Relaxed crystal structures

Ge (I41/amd), relaxed in r2SCANh:
{"group": "I4_1/amd", "origin": 1, "cell": {"a": 5.058, "c": 2.889}, "sites": [["Ge", "4a", 0, 0, 0]]}

Ge (P-6m2), no spin, relaxed in r2SCAN:
{"group": "P-6m2", "cell": {"a": 3.948, "c": 18.703}, "sites": [["Ge", "1a", 0, 0, 0], ["Ge", "2h", "1/3", "2/3", 0.0774], ["Ge", "2h", "1/3", "2/3", 0.2114], ["Ge", "2i", "2/3", "1/3", 0.2573], ["Ge", "2i", "2/3", "1/3", 0.3887], ["Ge", "2g", 0, 0, 0.434]]}

Ge (R-3m), relaxed in r2SCAN:
{"group": "R-3m", "cell": {"a": 3.996, "c": 98.629}, "sites": [["Ge", "6c", 0, 0, 0.1781], ["Ge", "6c", 0, 0, 0.4792], ["Ge", "6c", 0, 0, 0.4542], ["Ge", "6c", 0, 0, 0.1124], ["Ge", "6c", 0, 0, 0.0875], ["Ge", "6c", 0, 0, 0.2543], ["Ge", "6c", 0, 0, 0.2792], ["Ge", "6c", 0, 0, 0.3791], ["Ge", "6c", 0, 0, 0.3542], ["Ge", "6c", 0, 0, 0.0125]]}

Ge (P-3m1), relaxed in r2SCAN:
{"group": "P-3m1", "cell": {"a": 3.979, "c": 18.289}, "sites": [["Ge", "1a", 0, 0, 0], ["Ge", "2d", "1/3", "2/3", 0.0711], ["Ge", "2d", "1/3", "2/3", 0.2068], ["Ge", "2d", "2/3", "1/3", 0.253], ["Ge", "2d", "2/3", "1/3", 0.3874], ["Ge", "2c", 0, 0, 0.4329]]}
